Relaxed structures from a DFT study of the etch step *In + *OH + HCl(g) → *In-Cl + H2O(g) (HCl turning OH into H2O, with its Cl going to In) on amorphous InGaZnO4 with 6.9 OH per nm²

They can include metastable forms and reference structures, such as a clean host or a free molecule. Learned potentials proposed many of the starting structures, and made any amorphous part.

A slab (ClGa12H15In12O55Zn12), relaxed in r2SCAN+rVV10 with the first 49 atoms held:
107
Lattice="10.829 0 0 0.3179 10.7511 0 0 0 27.5" pbc="T T F"
H 6.159 1.301 6.038
H 9.985 6.903 6
O 6.706 1.677 6.732
H 1.831 8.44 6.737
O 10.09 6.826 6.95
O 8.868 9.608 7.05
H 6.772 5.285 7.134
O 2.513 8.651 7.381
H 3.297 10.146 7.561
Zn 3.717 7.121 7.902
Zn 6.086 3.032 8.03
O 6.423 4.947 7.963
O 2.601 5.678 8.016
In 7.698 0.346 8.124
Zn 0.766 6.134 8.088
Ga 9.493 8.29 8.071
O 3.888 10.652 8.162
O 5.386 7.717 8.442
O 4.489 2.702 9.114
O 0.259 7.92 9.051
O 1.716 3.176 9.243
Zn 1.709 9.127 9.236
Ga 4.83 9.322 9.173
O 7.258 2.042 9.269
In 2.622 1.39 9.402
H 9.552 5.044 9.396
O 10.501 5.272 9.447
O 6.345 10.305 9.376
O 8.415 7.617 9.45
In 3.377 4.463 9.578
In 6.727 6.307 9.645
O 9.246 10.389 9.787
O 0.994 0.127 9.881
O 3.435 8.629 10.243
In 5.629 1.426 10.6
O 8.09 4.944 10.619
O 4.987 5.459 10.582
Ga 10.218 0.599 10.681
O 9.913 2.411 10.734
Zn 8.079 2.971 10.749
In 10.23 7.105 10.838
In 7.68 9.351 10.783
In 0.573 3.853 10.89
O 3.678 0.929 11.12
O 2.184 5.177 11.183
Zn 4.381 7.154 11.381
O 6.287 7.765 11.385
O 6.467 2.804 11.964
Zn 2.419 8.977 11.968
O 0.565 8.506 11.879
O 6.584 0.077 11.969
O 1.535 2.363 12.124
O 10.399 5.536 12.214
Zn 5.676 4.577 12.29
Ga 8.676 4.981 12.434
O 8.768 8.321 12.433
O 9.961 0.342 12.519
Ga 2.89 1.191 12.862
O 3.3 7.321 12.902
Ga 7.121 7.551 13.095
Ga 10.275 9.335 13.08
O 8.91 3.298 13.188
O 7.181 5.719 13.212
In 2.311 5.438 13.271
O 3.039 10.109 13.329
In 10.745 2.165 13.444
In 6.521 1.253 13.596
O 4.255 4.604 13.651
O 4.438 1.653 13.879
O 5.989 8.501 14.183
Zn 4.088 8.613 14.159
O 1.63 1.343 14.456
O 0.971 4.067 14.549
Ga 4.725 3.245 14.763
O 1.274 6.609 14.773
O 10.797 9.633 14.823
O 6.59 2.936 15.005
Ga 8.386 3.345 14.987
O 7.415 0.039 15.059
H 1.811 7.301 15.222
Zn 1.875 10.308 15.192
O 9.727 2.112 15.438
O 8.363 7.9 15.385
O 9.101 4.925 15.528
Ga 7.03 9.173 15.561
Zn 9.211 0.314 15.737
Ga 0.165 5.373 15.694
O 2.848 8.672 15.701
In 1.526 2.586 16.085
Zn 10.258 8.419 16.217
O 3.627 3.178 16.278
Ga 8.444 6.388 16.466
H 3.232 8.603 16.581
H 3.763 3.936 16.871
O 10.275 6.674 16.916
O 1.393 0.713 17.015
O 0.923 4.318 17.225
O 6.173 9.024 17.151
O 9.916 10.024 17.343
O 7.06 6.069 17.534
H 0.629 0.48 17.558
H 5.939 9.864 17.555
H 2.186 5.311 17.699
H 6.576 6.893 17.685
Cl 3.344 5.94 17.895
H 0.31 4.297 17.97
H 9.243 9.935 18.023

A slab (ClGa12H15In12O55Zn12), relaxed in r2SCAN+rVV10 with the first 49 atoms held:
107
Lattice="10.829 0 0 0.3179 10.7511 0 0 0 27.5" pbc="T T F"
H 6.159 1.301 6.038
H 9.985 6.903 6
O 6.706 1.677 6.732
H 1.831 8.44 6.737
O 10.09 6.826 6.95
O 8.868 9.608 7.05
H 6.772 5.285 7.134
O 2.513 8.651 7.381
H 3.297 10.146 7.561
Zn 3.717 7.121 7.902
Zn 6.086 3.032 8.03
O 6.423 4.947 7.963
O 2.601 5.678 8.016
In 7.698 0.346 8.124
Zn 0.766 6.134 8.088
Ga 9.493 8.29 8.071
O 3.888 10.652 8.162
O 5.386 7.717 8.442
O 4.489 2.702 9.114
O 0.259 7.92 9.051
O 1.716 3.176 9.243
Zn 1.709 9.127 9.236
Ga 4.83 9.322 9.173
O 7.258 2.042 9.269
In 2.622 1.39 9.402
H 9.552 5.044 9.396
O 10.501 5.272 9.447
O 6.345 10.305 9.376
O 8.415 7.617 9.45
In 3.377 4.463 9.578
In 6.727 6.307 9.645
O 9.246 10.389 9.787
O 0.994 0.127 9.881
O 3.435 8.629 10.243
In 5.629 1.426 10.6
O 8.09 4.944 10.619
O 4.987 5.459 10.582
Ga 10.218 0.599 10.681
O 9.913 2.411 10.734
Zn 8.079 2.971 10.749
In 10.23 7.105 10.838
In 7.68 9.351 10.783
In 0.573 3.853 10.89
O 3.678 0.929 11.12
O 2.184 5.177 11.183
Zn 4.381 7.154 11.381
O 6.287 7.765 11.385
O 6.467 2.804 11.964
Zn 2.419 8.977 11.968
O 0.568 8.501 11.884
O 6.59 0.081 11.965
O 1.54 2.358 12.113
O 10.4 5.533 12.213
Zn 5.677 4.581 12.29
Ga 8.678 4.974 12.438
O 8.775 8.317 12.426
O 9.961 0.34 12.519
Ga 2.891 1.191 12.862
O 3.297 7.319 12.903
Ga 7.13 7.549 13.091
Ga 10.278 9.333 13.084
O 8.904 3.289 13.196
O 7.182 5.717 13.212
In 2.293 5.44 13.275
O 3.04 10.11 13.326
In 10.747 2.17 13.425
In 6.536 1.253 13.596
O 4.252 4.613 13.662
O 4.444 1.645 13.886
Zn 4.1 8.614 14.15
O 6 8.515 14.157
O 1.627 1.343 14.451
O 0.955 4.076 14.526
Ga 4.734 3.243 14.745
O 1.318 6.602 14.828
O 10.811 9.627 14.824
O 7.44 0.035 15.043
O 6.596 2.936 15.008
Ga 8.398 3.347 15.002
Zn 1.892 10.295 15.18
H 1.855 7.288 15.281
O 9.756 2.116 15.448
O 8.364 7.912 15.384
O 9.109 4.928 15.533
Ga 7.023 9.181 15.553
Zn 9.224 0.315 15.741
Ga 0.189 5.372 15.742
O 2.916 8.692 15.732
In 1.415 2.561 16.085
Zn 10.251 8.421 16.221
O 3.63 3.152 16.294
Ga 8.439 6.39 16.457
H 3.393 8.763 16.567
H 3.648 3.969 16.811
O 10.261 6.681 16.931
O 1.396 0.68 17.002
O 6.07 9.022 17.081
O 0.976 4.306 17.176
O 9.929 10.03 17.347
H 4.49 2.028 17.398
O 7.009 6.101 17.477
H 5.886 9.871 17.502
H 0.655 0.418 17.566
H 6.548 6.94 17.619
H 0.531 4.374 18.026
H 9.26 9.963 18.034
Cl 5.181 1.351 18.287

A slab (ClGa12H13In12O54Zn12), relaxed in r2SCAN+rVV10 with the first 49 atoms held:
104
Lattice="10.829 0 0 0.3179 10.7511 0 0 0 27.5" pbc="T T F"
H 6.159 1.301 6.038
H 9.985 6.903 6
O 6.706 1.677 6.732
H 1.831 8.44 6.737
O 10.09 6.826 6.95
O 8.868 9.608 7.05
H 6.772 5.285 7.134
O 2.513 8.651 7.381
H 3.297 10.146 7.561
Zn 3.717 7.121 7.902
Zn 6.086 3.032 8.03
O 6.423 4.947 7.963
O 2.601 5.678 8.016
In 7.698 0.346 8.124
Zn 0.766 6.134 8.088
Ga 9.493 8.29 8.071
O 3.888 10.652 8.162
O 5.386 7.717 8.442
O 4.489 2.702 9.114
O 0.259 7.92 9.051
O 1.716 3.176 9.243
Zn 1.709 9.127 9.236
Ga 4.83 9.322 9.173
O 7.258 2.042 9.269
In 2.622 1.39 9.402
H 9.552 5.044 9.396
O 10.501 5.272 9.447
O 6.345 10.305 9.376
O 8.415 7.617 9.45
In 3.377 4.463 9.578
In 6.727 6.307 9.645
O 9.246 10.389 9.787
O 0.994 0.127 9.881
O 3.435 8.629 10.243
In 5.629 1.426 10.6
O 8.09 4.944 10.619
O 4.987 5.459 10.582
Ga 10.218 0.599 10.681
O 9.913 2.411 10.734
Zn 8.079 2.971 10.749
In 10.23 7.105 10.838
In 7.68 9.351 10.783
In 0.573 3.853 10.89
O 3.678 0.929 11.12
O 2.184 5.177 11.183
Zn 4.381 7.154 11.381
O 6.287 7.765 11.385
O 6.467 2.804 11.964
Zn 2.419 8.977 11.968
O 0.567 8.507 11.884
O 6.584 0.083 11.963
O 1.537 2.365 12.191
O 10.407 5.537 12.214
Zn 5.686 4.588 12.28
Ga 8.681 4.983 12.435
O 8.776 8.322 12.403
O 9.989 0.35 12.523
Ga 2.901 1.219 12.853
O 3.28 7.335 12.899
Ga 7.143 7.561 13.127
Ga 10.255 9.342 13.064
O 8.909 3.29 13.165
O 7.179 5.722 13.204
In 2.282 5.448 13.275
O 3.005 10.146 13.312
In 10.746 2.169 13.503
In 6.502 1.254 13.594
O 4.248 4.637 13.632
O 4.414 1.683 13.888
O 5.961 8.561 14.123
Zn 4.08 8.607 14.153
O 0.964 4.086 14.535
O 1.587 1.327 14.618
Ga 4.737 3.289 14.744
O 1.269 6.632 14.805
O 10.771 9.626 14.816
O 7.409 0.039 15.03
O 6.577 2.945 14.991
Ga 8.366 3.351 14.96
Zn 1.842 10.217 15
O 8.281 7.873 15.219
H 1.81 7.288 15.288
O 9.681 2.119 15.436
O 9.092 4.935 15.456
Ga 6.993 9.194 15.529
Ga 10.976 5.395 15.724
O 2.891 8.732 15.73
Zn 9.169 0.358 15.813
In 1.568 2.691 16.137
Zn 10.149 8.419 16.166
O 3.67 3.27 16.279
Ga 8.359 6.379 16.349
H 3.382 8.881 16.547
H 3.832 3.986 16.903
O 10.155 6.697 16.886
O 5.973 8.983 17.012
O 0.972 4.427 17.173
O 6.882 6.055 17.289
O 9.435 9.881 17.289
H 6.413 6.893 17.417
H 6.257 9.548 17.736
Cl 1.253 0.898 17.756
H 0.504 4.444 18.013
H 9.992 10.147 18.028

A slab (ClGa12H13In12O54Zn12), relaxed in r2SCAN+rVV10 with the first 49 atoms held:
104
Lattice="10.829 0 0 0.3179 10.7511 0 0 0 27.5" pbc="T T F"
H 6.159 1.301 6.038
H 9.985 6.903 6
O 6.706 1.677 6.732
H 1.832 8.44 6.737
O 10.09 6.826 6.95
O 8.868 9.608 7.05
H 6.772 5.285 7.134
O 2.513 8.651 7.381
H 3.297 10.146 7.561
Zn 3.717 7.121 7.902
Zn 6.086 3.032 8.03
O 6.423 4.947 7.963
O 2.601 5.678 8.016
In 7.698 0.346 8.124
Zn 0.766 6.134 8.088
Ga 9.493 8.29 8.071
O 3.888 10.652 8.162
O 5.386 7.717 8.442
O 4.489 2.702 9.114
O 0.259 7.92 9.051
O 1.716 3.176 9.243
Zn 1.709 9.127 9.236
Ga 4.83 9.322 9.173
O 7.258 2.042 9.269
In 2.622 1.39 9.402
H 9.552 5.044 9.396
O 10.501 5.272 9.447
O 8.415 7.617 9.45
O 6.345 10.305 9.376
In 3.377 4.463 9.578
In 6.727 6.307 9.645
O 9.246 10.39 9.787
O 0.994 0.127 9.881
O 3.435 8.628 10.243
In 5.629 1.426 10.6
O 8.09 4.944 10.619
O 4.987 5.459 10.582
Ga 10.218 0.599 10.681
O 9.913 2.411 10.734
Zn 8.079 2.971 10.749
In 10.23 7.105 10.838
In 7.68 9.351 10.783
In 0.573 3.853 10.89
O 3.678 0.929 11.12
O 2.184 5.177 11.183
Zn 4.381 7.154 11.381
O 6.286 7.765 11.385
O 6.467 2.804 11.964
Zn 2.419 8.978 11.968
O 0.567 8.507 11.884
O 6.584 0.083 11.964
O 1.536 2.365 12.188
O 10.408 5.537 12.213
Zn 5.686 4.587 12.279
Ga 8.682 4.982 12.435
O 8.775 8.321 12.406
O 9.987 0.349 12.523
Ga 2.901 1.219 12.855
O 3.281 7.334 12.899
Ga 7.141 7.56 13.121
Ga 10.257 9.341 13.067
O 8.91 3.291 13.167
O 7.181 5.721 13.205
In 2.283 5.448 13.275
O 3.01 10.144 13.312
In 10.747 2.168 13.502
In 6.505 1.253 13.596
O 4.25 4.637 13.63
O 4.416 1.684 13.887
O 5.966 8.554 14.127
Zn 4.083 8.606 14.153
O 0.967 4.085 14.536
O 1.59 1.325 14.61
Ga 4.741 3.29 14.742
O 1.272 6.63 14.807
O 10.776 9.624 14.817
O 7.405 0.038 15.037
O 6.58 2.945 14.99
Ga 8.37 3.352 14.962
Zn 1.848 10.216 15.007
O 8.29 7.879 15.241
H 1.815 7.285 15.29
O 9.683 2.116 15.435
O 9.094 4.934 15.464
Ga 6.992 9.191 15.535
Ga 10.98 5.393 15.728
O 2.896 8.73 15.731
Zn 9.169 0.355 15.812
In 1.577 2.688 16.133
Zn 10.155 8.419 16.172
O 3.675 3.272 16.278
Ga 8.367 6.38 16.362
H 3.391 8.879 16.546
H 3.835 3.99 16.901
O 10.165 6.695 16.893
O 5.956 8.975 17.007
O 0.975 4.417 17.174
O 6.889 6.063 17.305
O 9.456 9.888 17.297
H 6.416 6.902 17.419
Cl 1.293 0.871 17.735
H 6.218 9.549 17.733
H 0.512 4.435 18.016
H 10.026 10.163 18.022

A slab (ClGa12H13In12O54Zn12), relaxed in r2SCAN+rVV10 with the first 49 atoms held:
104
Lattice="10.829 0 0 0.3179 10.7511 0 0 0 27.5" pbc="T T F"
H 6.16 1.3 6.04
H 9.98 6.9 6
O 6.71 1.68 6.73
H 1.83 8.44 6.74
O 10.09 6.83 6.95
O 8.87 9.61 7.05
H 6.77 5.29 7.13
O 2.51 8.65 7.38
H 3.3 10.15 7.56
Zn 3.72 7.12 7.9
Zn 6.09 3.03 8.03
O 6.42 4.95 7.96
O 2.6 5.68 8.02
In 7.7 0.35 8.12
Zn 0.77 6.13 8.09
Ga 9.49 8.29 8.07
O 3.89 10.65 8.16
O 5.39 7.72 8.44
O 0.26 7.92 9.05
O 4.49 2.7 9.11
O 1.72 3.18 9.24
Zn 1.71 9.13 9.24
Ga 4.83 9.32 9.17
O 7.26 2.04 9.27
In 2.62 1.39 9.4
H 9.55 5.04 9.4
O 10.5 5.27 9.45
O 8.42 7.62 9.45
O 6.35 10.31 9.38
In 3.38 4.46 9.58
In 6.73 6.31 9.65
O 9.25 10.39 9.79
O 0.99 0.13 9.88
O 3.44 8.63 10.24
In 5.63 1.43 10.6
O 8.09 4.94 10.62
O 4.99 5.46 10.58
Ga 10.22 0.6 10.68
O 9.91 2.41 10.73
Zn 8.08 2.97 10.75
In 10.23 7.1 10.84
In 7.68 9.35 10.78
In 0.57 3.85 10.89
O 3.68 0.93 11.12
O 2.18 5.18 11.18
Zn 4.38 7.15 11.38
O 6.29 7.77 11.38
O 6.47 2.8 11.96
Zn 2.42 8.98 11.97
O 0.57 8.499 11.891
O 6.584 0.081 11.965
O 1.535 2.363 12.176
O 10.408 5.533 12.217
Zn 5.692 4.587 12.269
Ga 8.682 4.978 12.438
O 8.779 8.324 12.402
O 9.996 0.347 12.524
Ga 2.897 1.218 12.855
O 3.281 7.335 12.898
Ga 7.149 7.559 13.126
Ga 10.261 9.341 13.069
O 8.912 3.281 13.158
O 7.178 5.718 13.198
In 2.279 5.45 13.268
O 3.009 10.143 13.319
In 10.751 2.167 13.501
In 6.497 1.251 13.592
O 4.251 4.644 13.615
O 4.412 1.69 13.89
O 5.959 8.561 14.121
Zn 4.078 8.607 14.152
O 0.978 4.078 14.531
O 1.595 1.332 14.592
Ga 4.751 3.303 14.728
O 1.253 6.627 14.794
O 10.765 9.63 14.828
O 6.582 2.945 14.986
Ga 8.372 3.335 14.953
Zn 1.843 10.232 15.025
O 7.389 0.054 15.054
O 8.272 7.846 15.19
H 1.797 7.288 15.27
O 9.682 2.106 15.433
O 9.094 4.923 15.436
Ga 7.01 9.184 15.515
Ga 10.978 5.376 15.718
O 2.866 8.707 15.717
Zn 9.166 0.35 15.823
In 1.622 2.689 16.125
Zn 10.178 8.389 16.159
O 3.705 3.307 16.275
Ga 8.359 6.363 16.33
H 3.301 8.822 16.569
H 3.857 4.042 16.878
O 10.149 6.674 16.882
O 6.119 8.971 17.082
O 0.973 4.406 17.163
O 6.896 6.043 17.295
O 9.605 9.878 17.283
H 6.459 6.886 17.489
H 6.024 9.78 17.591
Cl 1.474 0.844 17.684
H 0.515 4.423 18.009
H 8.955 9.802 17.983

A slab (ClGa12H13In12O54Zn12), relaxed in r2SCAN+rVV10 with the first 49 atoms held:
104
Lattice="10.829 0 0 0.3179 10.7511 0 0 0 27.5" pbc="T T F"
H 6.159 1.301 6.038
H 9.985 6.903 6
O 6.706 1.677 6.732
H 1.831 8.44 6.737
O 10.09 6.826 6.95
O 8.868 9.608 7.05
H 6.772 5.285 7.134
O 2.513 8.651 7.381
H 3.297 10.146 7.561
Zn 3.717 7.121 7.902
Zn 6.086 3.032 8.03
O 6.423 4.947 7.963
O 2.601 5.678 8.016
In 7.698 0.346 8.124
Zn 0.766 6.134 8.088
Ga 9.493 8.29 8.071
O 3.888 10.652 8.162
O 5.386 7.717 8.442
O 4.489 2.702 9.114
O 0.259 7.92 9.051
O 1.716 3.176 9.243
Zn 1.709 9.127 9.236
Ga 4.83 9.322 9.173
O 7.258 2.042 9.269
In 2.622 1.39 9.402
H 9.552 5.044 9.396
O 10.501 5.272 9.447
O 6.345 10.305 9.376
O 8.415 7.617 9.45
In 3.377 4.463 9.578
In 6.727 6.307 9.645
O 9.246 10.389 9.787
O 0.994 0.127 9.881
O 3.435 8.629 10.243
In 5.629 1.426 10.6
O 8.09 4.944 10.619
O 4.987 5.459 10.582
Ga 10.218 0.599 10.681
O 9.913 2.411 10.734
Zn 8.079 2.971 10.749
In 10.23 7.105 10.838
In 7.68 9.351 10.783
In 0.573 3.853 10.89
O 3.678 0.929 11.12
O 2.184 5.177 11.183
Zn 4.381 7.154 11.381
O 6.287 7.765 11.385
O 6.467 2.804 11.964
Zn 2.419 8.977 11.968
O 0.567 8.507 11.884
O 6.582 0.082 11.964
O 1.536 2.364 12.189
O 10.408 5.537 12.213
Zn 5.687 4.587 12.279
Ga 8.682 4.982 12.436
O 8.775 8.322 12.404
O 9.987 0.35 12.523
Ga 2.901 1.218 12.854
O 3.281 7.335 12.899
Ga 7.141 7.56 13.121
Ga 10.256 9.342 13.066
O 8.909 3.29 13.165
O 7.181 5.721 13.204
In 2.284 5.447 13.275
O 3.008 10.145 13.313
In 10.747 2.168 13.504
In 6.504 1.253 13.595
O 4.251 4.635 13.63
O 4.415 1.684 13.888
O 5.963 8.552 14.13
Zn 4.081 8.605 14.155
O 0.967 4.086 14.535
O 1.59 1.327 14.613
Ga 4.74 3.289 14.744
O 1.279 6.628 14.81
O 10.776 9.624 14.816
O 7.409 0.035 15.028
O 6.58 2.945 14.991
Ga 8.369 3.351 14.961
Zn 1.847 10.219 15.005
O 8.292 7.876 15.23
H 1.817 7.29 15.29
O 9.682 2.115 15.435
O 9.095 4.934 15.458
Ga 6.996 9.189 15.532
Ga 10.982 5.394 15.727
O 2.895 8.73 15.732
Zn 9.168 0.355 15.81
In 1.579 2.69 16.134
Zn 10.151 8.419 16.17
O 3.677 3.274 16.283
Ga 8.365 6.378 16.353
H 3.381 8.879 16.552
H 3.828 4.006 16.891
O 10.162 6.695 16.89
O 5.983 8.977 17.019
O 0.976 4.42 17.174
O 6.886 6.055 17.292
O 9.446 9.885 17.295
H 6.412 6.893 17.409
Cl 1.277 0.882 17.741
H 6.299 9.51 17.755
H 0.506 4.435 18.013
H 10.021 10.157 18.017
